Relaxed structures from a DFT study of the reaction O-SiMe2(NMe2)* + O3 → O-SiMe2(NMeCH2-OOOH)* (oxidant's insertion; following O-H* + SiMe2(NMe2)2 → O-SiMe2(NMe2)* + HNMe2; the grafted Si is bonded to one O of the surface) on α-cristobalite SiO2(101) with 4.9 single silanols per nm²

They can include metastable forms and reference structures, such as a clean host or a free molecule. Learned potentials proposed many of the starting structures, and made any amorphous part.

A slab (C4H27NO67Si33), relaxed in r2SCAN+rVV10 with the first 40 atoms held:
132
Lattice="12.8567 0 0 -2.0524 12.6918 0 0 0 27.5" pbc="T T F"
H 7.08 2.814 6
H 3.353 5.987 6
H -0.375 9.16 6
H 8.755 12.333 6
H 1.73 0.184 6.474
H 10.859 3.357 6.474
H 7.132 6.53 6.474
H 3.405 9.703 6.474
O 5.86 1.102 7.332
O 2.133 4.275 7.332
O 11.262 7.448 7.332
O 7.535 10.621 7.332
Si 6.589 2.542 7.355
Si 2.862 5.715 7.355
Si -0.866 8.888 7.355
Si 8.264 12.061 7.355
Si 2.254 0.294 7.843
O 9.266 0.518 7.774
Si 11.383 3.467 7.843
O 5.539 3.691 7.774
Si 7.656 6.64 7.843
O 1.812 6.864 7.774
Si 3.929 9.813 7.843
O 10.942 10.037 7.774
O 0 2.816 7.898
O 9.129 5.989 7.898
O 5.402 9.162 7.898
O 1.675 12.335 7.898
Si 5.232 0.017 8.345
O 2.383 1.84 8.29
Si 1.505 3.19 8.345
O 11.512 5.013 8.29
Si 10.634 6.363 8.345
O 7.785 8.186 8.29
Si 6.907 9.536 8.345
O 4.058 11.358 8.29
O 7.806 2.577 8.414
O 4.078 5.75 8.414
O 0.351 8.923 8.414
O 9.48 12.096 8.414
Si 9.104 1.72 8.848
Si 5.381 4.892 8.846
Si 10.775 11.239 8.848
O 10.409 2.672 8.865
O 6.679 5.852 8.862
Si 1.651 8.065 8.856
O 2.953 9.021 8.864
O -0.773 12.188 8.868
O 5.22 0.648 9.835
O 1.547 3.801 9.838
O 10.681 7.014 9.819
O 6.932 10.175 9.825
O 8.893 1.145 10.341
O 5.222 4.287 10.331
O 10.527 10.67 10.339
O 1.473 7.498 10.361
O 9.289 5.295 11.212
Si 4.623 0.406 11.315
O 0.148 2.118 11.291
Si 0.927 3.539 11.301
Si 10.039 6.728 11.265
O 5.502 8.528 11.277
Si 6.299 9.934 11.286
O 1.823 11.659 11.327
O -0.11 4.735 11.635
O 8.994 7.903 11.626
O 5.299 11.146 11.641
O 3.598 1.585 11.726
Si 9.452 1.328 11.847
Si 5.745 4.519 11.846
Si 11.081 10.809 11.849
Si 1.977 7.666 11.893
O -0.298 10.17 11.932
O 10.914 0.663 11.984
O 7.215 3.893 12.083
O 3.453 7.05 12.101
O 9.607 2.887 12.246
O 5.873 6.092 12.176
Si 8.76 4.259 12.346
O 2.08 9.223 12.325
O -1.629 12.357 12.309
O 5.834 0.45 12.386
Si 12.435 1.047 12.365
O 2.085 3.574 12.424
O 11.207 6.748 12.384
Si 4.997 7.434 12.365
O 7.488 9.936 12.383
Si 1.204 10.578 12.362
O 8.429 0.576 12.847
Si 3.439 2.772 12.833
O 4.7 3.779 12.815
Si -0.338 5.877 12.758
O 0.941 6.864 12.845
Si 8.78 9.044 12.756
O 10.079 10.007 12.837
Si 5.095 12.285 12.768
O 12.57 1.715 13.841
O 8.97 4.945 13.812
O 5.173 8.016 13.871
O 1.154 11.212 13.851
H 9.876 4.913 14.151
O -0.702 5.183 14.187
H 6.079 8.177 14.165
O 8.422 8.343 14.183
O 4.864 11.578 14.196
O 3.379 2.237 14.347
H 8.737 7.442 14.317
H -0.275 4.342 14.384
H 0.159 1.174 14.51
H 0.089 12.16 14.492
H 1.886 11.219 14.571
H 2.745 1.573 14.655
O 1.675 0.119 15.108
H 3.517 9.311 15.051
H 5.402 1.447 15.314
H 7.124 1.554 15.711
H 1.889 9.198 15.737
Si 4.364 11.92 15.716
C 2.884 9.625 15.881
N 2.79 11.104 15.905
C 6.188 1.044 15.956
O -0.113 12.249 16.373
H 5.766 10.115 16.648
O 3.267 0.024 16.808
H 3.309 9.222 16.806
H 6.555 11.683 16.783
C 5.596 11.168 16.879
H 5.936 1.302 16.987
C 2.01 11.572 17.051
H 1.374 10.761 17.415
H 5.287 11.242 17.924
H 2.649 11.904 17.881
